Relaxed structures: amorphous Ge21Si18S61

A learned potential made each cell by melting and quenching, and DFT then relaxed it at 0 K.

A cell of the glass, with its volume free (21 Ge, 61 S and 18 Si atoms), relaxed in r2SCAN+rVV10:
100
Lattice="13.7828 0 0 0 13.7828 0 0 0 13.7828" pbc="T T T"
Ge 11.667 11.407 0.214
Ge 7.979 11.562 0.343
Ge 10.753 8.442 0.357
S 7.956 1.132 0.717
S 13.389 12.607 0.998
Ge 10.208 0.666 1.143
S 3.911 1.963 1.315
Si 1.814 1.994 1.681
S 3.859 6.971 1.678
S 11.202 5.199 1.843
S 13.72 7.598 2.028
S 11.057 10.248 2.023
S 2.164 10.266 2.151
S 4.839 12.586 2.211
S 7.8 6.428 2.285
S 1.427 3.868 2.669
S 1.626 0.248 2.85
Si 3.765 0.491 2.872
Si 3.506 8.741 2.875
Si 9.672 5.938 3.148
Si 12.352 6.486 3.12
S 5.485 9.449 3.207
S 9.39 13.177 3.182
S 12.084 2.398 3.258
S 5.853 3.636 3.442
Ge 9.004 10.812 3.419
Ge 0.509 9.256 3.7
Si 7.14 5.176 3.913
S 10.718 7.607 3.969
Si 13.657 3.525 4.109
Ge 4.939 11.423 4.147
Ge 3.975 5.037 4.249
S 12.809 12.931 4.381
S 2.473 8.214 4.616
S 9.043 4.569 4.654
S 13.163 5.455 4.849
S 4.141 0.943 4.867
Si 10.737 12.875 4.86
Ge 6.501 1.156 5.007
Si 12.471 1.167 4.964
S 5.933 6.478 5.207
S 6.789 12.186 5.213
S 10.134 11.012 5.514
S 0.304 2.279 5.807
S 10.7 0.84 6.119
S 3.761 4.115 6.402
Ge 3.782 11.409 6.405
S 1.591 11.975 6.538
Si 5.481 5.158 6.917
S 7.736 8.77 7.212
Ge 5.679 12.796 7.171
S 4.301 9.372 7.282
S 6.176 1.109 7.394
S 7.253 4.098 7.437
S 11.009 8.205 7.373
S 0.671 8.729 7.518
Si 0.908 10.762 8.145
Si 12.588 8.953 8.532
Ge 6.181 9.71 8.496
S 5.136 6.292 8.672
Ge 9.26 8.427 8.813
S 12.684 11.087 8.812
S 6.567 11.838 8.946
S 10.372 4.653 9.382
Ge 12.872 5.492 9.443
Ge 6.739 4.92 9.496
S 3.296 0.603 9.749
S 2.032 6.95 9.736
S 2.302 10.895 9.804
Ge 8.794 6.27 9.994
S 9.497 10.216 10.167
S 12.445 7.763 10.324
S 2.272 3.766 10.544
S 6.385 8.694 10.538
Ge 2.04 12.924 10.747
S 7.574 1.503 10.899
Ge 5.943 3.085 11.038
Ge 0.938 8.357 11.247
S 13.666 13.45 11.24
Si 2.617 5.666 11.285
Si 10.713 4.572 11.536
Si 7.8 10.022 11.49
Ge 3.594 2.114 11.597
S 12.798 4.674 11.657
S 9.517 6.242 12.141
S 6.93 11.843 12.081
S 4.515 6.028 12.218
S 10.271 2.824 12.669
S 12.073 9.739 12.668
Si 8.149 2.345 12.768
S 3.707 9.376 12.841
S 6.768 3.908 13.019
S 1.435 6.542 12.962
S 2.595 12.733 13.004
S 10.071 12.704 13.208
Si 0.607 13.65 13.223
Si 3.422 7.393 13.44
S 8.355 9.245 13.417
Ge 1.639 10.313 13.497
S 0.634 1.956 13.682

A cell of the glass, with its volume free (21 Ge, 61 S and 18 Si atoms), relaxed in r2SCAN+rVV10:
100
Lattice="13.8757 0 0 0 13.8757 0 0 0 13.8757" pbc="T T T"
S 11.369 5.435 0.024
S 1.567 8.681 0.137
Si 13.37 4.815 0.326
S 8.173 7.656 0.585
S 8.386 3.897 0.86
S 12.983 13.162 0.988
S 5.011 2.589 1.076
S 9.457 12.57 1.125
Si 11.048 0.132 1.216
S 13.594 2.904 1.262
S 4.64 8.605 1.258
S 11.232 9.434 1.379
S 2.544 11.557 1.61
S 6.026 12.962 1.57
Si 2.743 9.425 1.741
S 0.497 6.006 1.799
Ge 8.235 5.87 1.893
Si 6.701 3.456 2.088
Si 9.504 8.415 2.099
Si 5.463 0.988 2.403
Si 10.261 11.063 2.385
Si 0.487 4.134 2.792
Ge 4.282 12.188 2.818
S 10.815 1.37 2.939
S 6.364 5.333 3.025
S 9.859 6.617 3.219
S 8.623 9.997 3.233
S 7.087 1.844 3.453
S 2.364 3.431 3.524
S 3.74 0.393 3.554
S 2.024 8.777 3.642
S 11.704 11.9 3.712
Ge 3.487 6.754 3.978
S 5.186 10.801 4.197
Si 10.865 13.731 4.437
S 13.278 4.247 4.628
Si 1.33 3.744 5.37
S 4.845 7.878 5.547
Ge 3.434 9.826 5.486
S 9.003 13.476 5.466
Ge 5.32 0.344 5.801
S 13.615 7.788 5.809
S 0.411 11.408 5.978
S 12.067 0.493 6.064
S 2.461 5.507 6.062
S 4.733 2.601 6.169
S 10.917 9.738 6.195
S 7.852 3.915 6.446
S 8.099 7.317 6.505
S 1.142 2.291 6.798
Ge 13.064 9.739 6.813
S 7.786 10.682 6.807
Ge 10.18 3.5 6.934
Si 10.272 0.063 7.142
S 3.5 13.582 7.129
Ge 1.058 6.819 7.281
Ge 6.987 1.928 7.46
Ge 7.14 5.687 7.734
Si 9.724 10.631 7.708
Si 7.688 8.851 7.912
Ge 3.22 2.092 7.955
Ge 4.77 6.898 7.961
Ge 3.832 11.428 8.004
Ge 1.259 11.51 8.095
S 2.645 8.156 8.243
S 9.656 1.67 8.372
S 10.473 12.388 8.607
S 0.009 5.694 8.808
Ge 10.309 5.136 8.943
Ge 11.866 7.193 8.86
S 13.676 9.894 8.932
S 0.51 13.544 8.853
S 5.897 8.618 9.02
S 9.282 9.257 9.3
S 6.737 13.109 9.379
S 6.284 2.757 9.538
S 3.784 5.494 9.739
S 8.226 5.727 9.681
Si 5.94 0.885 10.398
Ge 2.107 7.055 10.437
Ge 3.709 12.184 10.462
S 11.076 3.909 10.705
S 3.816 0.637 10.792
Si 0.375 13.048 10.883
S 11.831 7.401 11.163
S 1.788 11.591 11.546
Ge 7.368 12.329 11.539
S 12.358 12.303 11.54
Ge 5.205 6.201 11.608
S 4.099 8.402 11.61
Si 12.01 5.43 11.841
S 0.444 0.996 12.016
S 0.194 4.832 12.212
S 5.114 11.567 12.207
S 6.761 0.728 12.396
Si 12.645 0.04 12.896
Ge 4.572 13.731 13.141
S 10.918 1.252 13.279
S 3.619 5.687 13.372
Si 3.447 7.762 13.526

A cell of the glass, with its volume free (21 Ge, 61 S and 18 Si atoms), relaxed in r2SCAN+rVV10:
100
Lattice="13.8772 0 0 0 13.8772 0 0 0 13.8772" pbc="T T T"
Ge 9.736 2.827 0.085
Si 3.916 9.606 0.314
S 12.158 0.047 0.541
S 1.541 1.696 0.615
S 5.617 8.396 0.612
S 0.103 11.282 0.658
S 11.128 9.245 0.841
S 9.216 12.361 0.768
Si 1.446 9.826 1.406
Ge 4.718 0.988 1.525
Ge 6.903 2.263 1.543
S 8.164 4.203 1.459
S 1.371 5.235 1.845
Si 9.957 10.682 1.89
Si 12.668 10.228 1.959
S 3.269 10.756 1.984
S 5.867 12.997 2.241
Ge 13.127 5.023 2.688
S 8.168 9.845 2.737
S 5.84 5.634 2.927
S 0.206 8.961 2.912
S 9.883 1.031 3.24
S 11.446 11.373 3.272
S 13.309 2.257 3.368
S 3.94 1.471 3.597
Si 1.817 5.798 3.826
Ge 7.841 1.793 3.862
S 3.039 7.577 3.925
S 10.944 7.523 3.988
S 0.879 12.968 3.979
Ge 8.807 8.175 4.131
Si 5.15 13.706 4.11
Ge 11.36 2.055 4.517
Si 4.466 6.113 4.495
Ge 7.366 6.121 4.485
S 3.169 4.483 4.839
S 13.814 5.799 4.767
Si 0.185 0.895 4.879
Ge 8.458 3.915 5.213
S 10.705 4.066 5.234
S 6.901 0.276 5.258
S 4.146 12.314 5.421
Si 2.171 13.062 5.685
Si 11.005 8.303 5.982
S 12.305 0.772 6.083
S 5.823 6.645 6.057
S 1.848 1.253 6.185
S 12.467 9.837 6.223
S 8.983 8.904 6.266
S 1.182 11.791 7.075
S 9.328 0.796 7.153
S 5.073 2.436 7.235
S 1.331 7.74 7.209
Ge 10.271 12.349 7.17
S 11.702 6.957 7.473
S 8.24 4.136 7.612
Si 13.235 8.432 7.632
S 2.195 4.545 8.07
Ge 7.387 13.708 8.162
Si 6.527 3.193 8.56
S 12.004 12.656 8.691
Ge 9.674 2.394 8.872
Ge 3.721 3.167 8.943
Ge 2.273 11.941 9.03
S 3.919 13.407 9.026
Si 1.701 8.545 9.149
S 8.771 11.791 9.141
S 3.27 9.961 9.32
S 13.541 1.857 9.587
S 13.588 9.197 9.595
S 7.506 1.711 9.808
S 5.408 4.417 9.862
Si 1.513 5.319 9.933
S 13.228 5.296 9.976
Ge 10.581 12.431 10.314
Ge 3.189 1.213 10.409
S 2.467 7.112 10.527
S 9.91 7.46 10.602
S 0.809 12.22 10.701
Ge 0.867 0.539 10.985
Si 13.717 3.476 10.964
S 6.319 7.736 11.136
S 1.889 3.948 11.523
S 10.075 0.305 11.633
Si 8.338 8.044 11.808
S 9.176 4.122 11.909
S 11.378 11.208 12.01
S 4.511 1.462 12.135
Ge 10.587 6.037 12.414
S 8.103 10.069 12.448
S 4.602 10.761 12.513
Si 6.128 9.298 12.61
S 12.632 3.107 12.727
Ge 13.734 1.162 13.197
Ge 7.306 4.997 13.159
Si 10.754 12.882 13.198
Ge 3.147 0.178 13.607
S 7.933 1.336 13.708
S 8.656 6.962 13.67
S 2.148 8.481 13.807

A cell of the glass, with its volume free (21 Ge, 61 S and 18 Si atoms), relaxed in r2SCAN+rVV10:
100
Lattice="13.8259 0 0 0 13.8259 0 0 0 13.8259" pbc="T T T"
Ge 4.431 1.254 0.062
S 9.8 12.747 0.069
Ge 5.428 6.673 0.253
S 7.654 10.272 0.306
Si 10.161 2.634 0.437
Ge 8.652 8.1 0.49
Ge 3.242 4.757 0.603
S 10.016 4.745 0.677
S 8.212 1.899 0.982
S 12.353 9.329 1.064
Ge 7.665 4.276 1.346
Si 5.999 9.416 1.262
S 1.849 2.975 1.644
S 13.292 5.914 1.608
S 11.549 1.708 1.684
Ge 9.765 0.172 2.119
S 6.79 7.659 2.188
S 4.715 0.978 2.257
S 1.517 10.83 2.293
Si 12.279 7.664 2.429
S 4.836 10.737 2.462
S 4.751 4.404 2.573
Si 13.34 10.211 2.739
Si 3.528 2.656 2.783
Ge 10.582 4.749 3.14
S 10.4 7.122 3.151
S 12.062 11.882 3.23
Ge 3.578 6.332 3.449
S 0.812 0.374 3.544
S 8.195 4.751 3.626
S 7.29 12.62 3.848
S 13.35 8.545 4.068
Si 5.589 11.455 4.308
Ge 2.258 10.994 4.404
Si 13.325 12.886 4.615
S 8.943 1.52 4.812
Ge 7.105 2.98 4.82
Ge 1.966 4.738 4.833
S 3.231 2.565 4.949
S 3.813 12.537 4.869
S 0.021 3.529 4.957
Si 1.182 1.761 5.118
S 5.087 6.269 5.246
S 2.797 8.968 5.218
Si 7.827 13.737 5.627
S 0.522 11.417 5.75
S 12.103 0.227 5.915
S 6.23 10.12 5.855
S 6.084 0.539 6.695
S 10.056 5.127 6.718
Ge 4.271 9.614 6.761
S 1.877 5.732 6.859
S 1.538 0.889 7.028
Ge 8.124 3.932 7.004
Si 3.967 6.031 6.998
S 8.928 12.717 7.11
Si 13.418 0.23 7.605
S 8.299 8.11 7.888
S 4.606 4.311 8.023
S 3.146 11.073 8.011
S 4.409 7.832 8.235
Ge 7.314 13.581 8.495
S 9.347 2.565 8.558
Ge 6.691 4.999 8.745
S 13.418 12.227 8.718
Ge 10.413 4.62 8.837
S 11.632 8.045 8.94
S 12.666 1.523 9.086
S 6.49 11.513 9.242
Ge 6.616 7.439 9.335
S 12.529 4.662 9.507
Si 4.446 11.89 9.487
Si 9.581 7.843 9.566
S 4.035 0.161 9.727
S 0.914 7.12 9.846
Si 12.353 13.473 10.071
Si 12.67 6.686 10.231
S 9.247 5.811 10.332
Ge 8.062 1.559 10.395
S 10.259 13.107 10.353
S 6.548 3.641 10.57
Ge 4.12 3.602 10.819
S 9.202 9.185 11.126
S 3.945 6.019 11.28
S 3.711 11.222 11.396
Ge 6.842 9.007 11.525
Si 1.892 6.369 11.606
Si 3.994 13.285 11.764
S 13.046 13.424 12.068
S 10.621 2.291 12.215
S 11.976 6.923 12.266
Ge 10.863 0.039 12.406
S 0.816 4.673 12.426
S 7.266 6.911 12.654
S 5.831 13.746 12.788
S 2.557 0.433 12.994
S 1.47 7.769 13.173
S 4.823 3.358 13.26
Si 13.706 6.372 13.392
S 4.476 8.767 13.79

A cell of the glass, with its volume free (21 Ge, 61 S and 18 Si atoms), relaxed in r2SCAN+rVV10:
100
Lattice="13.6777 0 0 0 13.6777 0 0 0 13.6777" pbc="T T T"
S 6.011 10.463 0.247
S 9.954 11.415 0.392
S 7.362 0.081 0.804
Si 7.751 2.189 0.75
Ge 2.114 6.805 0.93
Ge 3.888 9.988 0.905
S 2.53 11.767 0.932
Ge 10.313 4.87 1.318
S 1.83 2.377 1.545
S 12.551 13.544 1.533
S 9.593 2.62 1.617
S 5.975 3.078 1.612
S 8.272 5.851 1.95
Si 10.951 12.213 2.102
S 3.472 5.586 2.222
S 0.926 8.179 2.253
S 8.578 9.42 2.666
S 13.507 4.807 2.887
S 4.401 9.402 2.924
Ge 1.914 4.176 3.008
S 11.95 10.536 2.975
S 11.239 7.195 3.156
S 9.85 13.488 3.371
Si 10.464 9.102 3.596
Ge 13.41 6.902 4.05
Ge 2.572 8.513 4.11
S 1.381 10.552 4.636
Si 7.941 9.612 4.682
S 0.118 1.456 4.792
S 3.381 0.081 4.898
S 2.907 3.598 4.915
S 6.482 8.127 5.045
S 7.034 11.471 5.107
S 7.801 1.122 5.262
Ge 8.865 12.771 5.414
Si 2.122 1.694 5.538
S 11.203 3.851 5.586
Ge 11.474 12.789 5.552
S 9.842 9.396 5.651
Si 12.513 2.315 6.31
S 5.702 3.118 6.8
Ge 1.139 10.301 6.789
S 8.308 6.126 6.983
S 11.33 0.793 7.14
Si 6.921 1.438 7.12
S 4.625 6.545 7.099
Ge 3.504 13.358 7.118
S 1.404 8.063 7.237
Ge 6.801 7.764 7.255
S 12.632 10.813 7.357
Si 11.73 4.648 7.499
S 11.711 6.777 7.479
S 4.349 9.953 7.494
S 2.243 1.45 7.651
S 13.476 3.485 7.849
S 5.672 13.467 7.916
Si 3.365 8.095 7.962
Si 9.834 6.325 8.448
Ge 2.678 11.399 8.428
Ge 6.639 10.043 8.616
S 8.134 1.478 8.842
Ge 5.194 3.111 9.036
S 3.12 4.112 9.045
S 10.334 4.375 9.119
Si 4.374 5.75 9.176
Si 12.898 11.167 9.445
S 0.012 13.152 9.663
S 6.216 5.058 9.833
S 9.175 7.801 9.83
S 3.389 7.44 9.982
Ge 6.23 0.992 10.147
S 0.361 9.479 10.126
S 11.161 10.851 10.641
S 6.066 9.287 10.723
Ge 3.094 10.514 10.874
S 4.5 12.37 11.347
S 7.959 12.035 11.439
Si 12.55 9.555 11.653
Si 9.902 7.356 11.79
S 1.699 1.763 11.9
Si 6.08 11.073 11.893
Ge 0.355 13.531 11.921
S 11.975 7.555 12.116
S 10.099 0.692 12.162
S 7.492 2.94 12.427
S 4.07 3.546 12.404
S 9.443 5.356 12.405
Ge 1.503 11.444 12.633
S 1.075 5.502 13.007
S 8.63 8.421 13.097
Ge 12.086 0.73 13.195
S 5.978 6.134 13.15
Si 8.832 12.961 13.159
S 12.307 2.988 13.318
S 3.15 8.275 13.251
Ge 0.798 3.31 13.44
Si 5.879 4.007 13.354
S 13.365 10.306 13.424
Ge 3.723 1.547 13.499
Si 8.009 6.445 13.673

A cell of the glass, with its volume free (21 Ge, 61 S and 18 Si atoms), relaxed in r2SCAN+rVV10:
100
Lattice="13.5393 0 0 0 13.5393 0 0 0 13.5393" pbc="T T T"
Ge 8.023 9.475 0.032
Si 9.905 12.164 0.426
S 9.923 8.503 0.639
Ge 1.59 0.22 0.705
S 9.904 0.722 0.687
S 0.129 2.057 0.714
S 3.926 7.993 0.689
S 3.687 1.069 1.063
S 12.241 5.394 1.093
Ge 5.558 11.874 1.509
S 6.705 2.953 1.67
Si 5.457 4.67 1.66
Ge 0.789 4.559 1.814
S 1.518 10.405 1.866
S 6.854 9.71 2.008
Si 5.367 8.121 2.253
S 9.544 11.565 2.431
S 9.766 3.48 2.502
S 6.521 6.367 2.536
Si 9.698 0.113 2.753
Ge 3.589 10.769 2.769
S 3.799 4.331 2.911
Si 11.278 4.875 2.86
Ge 3.67 2.026 3.136
S 1.223 7.221 3.232
S 11.991 9.478 3.245
Ge 1.223 13.334 3.228
Si 0.56 9.219 3.387
S 11.493 0.788 3.798
S 8.169 0.877 3.932
S 10.479 6.563 3.94
S 1.598 1.882 4.023
S 4.382 8.944 3.978
Ge 5.172 0.336 4.3
S 3.047 12.383 4.333
S 12.596 4.104 4.435
Ge 9.72 2.546 4.648
Ge 12.819 12.614 4.759
S 1.122 9.839 5.322
Ge 11.703 10.374 5.325
S 9.483 11.022 5.419
Si 11.627 5.664 5.46
Ge 1.902 7.579 5.459
S 7.735 7.953 5.677
S 6.821 4.428 6
S 3.083 4.585 6.121
S 5.025 1.26 6.45
S 13.118 6.812 6.494
Ge 4.933 3.445 6.7
S 0.158 13.408 6.666
S 10.346 4.925 6.979
Ge 6.527 9.423 7.037
Ge 7.003 6.406 7.07
Ge 11.827 8.561 7.232
Ge 4.688 11.463 7.315
Si 9.189 11.499 7.473
S 7.94 13.236 7.526
S 10.866 1.608 7.602
S 5.112 7.457 7.692
S 2.926 10.015 7.878
S 0.993 2.895 7.965
Si 12.126 13.511 8.067
Si 2.587 4.32 8.196
Ge 10.248 6.749 8.266
S 8.243 9.943 8.544
S 11.049 11.713 8.523
Si 9.094 1.06 8.673
S 7.882 2.781 8.939
S 4.492 3.583 8.921
S 13.207 9.134 8.944
S 8.151 6.476 9.009
S 2.184 6.051 9.296
S 5.142 11.681 9.623
Ge 4.464 6.335 9.85
Si 3.393 10.538 9.848
S 13.16 0.224 9.905
Si 0.461 2.186 9.898
S 11.494 6.261 10.064
Si 12.031 8.259 10.483
S 9.454 0.594 10.728
S 3.622 8.599 10.95
S 10.283 9.431 10.875
S 1.767 11.393 10.901
Si 8.057 2.191 10.984
S 12.743 3.463 11.027
S 2.206 2.046 11.161
S 6.229 1.593 11.924
Ge 2.979 12.978 12.014
S 6.809 8.295 12.142
S 8.577 3.813 12.256
S 13.001 8.374 12.389
Ge 0.848 3.273 12.525
Si 4.869 9.063 12.629
S 8.294 11.51 12.711
Si 11.228 9.49 12.761
S 4.846 11.166 12.891
Si 6.682 3.305 13.11
S 5.233 4.869 13.079
S 1.743 5.107 13.22
S 11.808 11.473 13.298
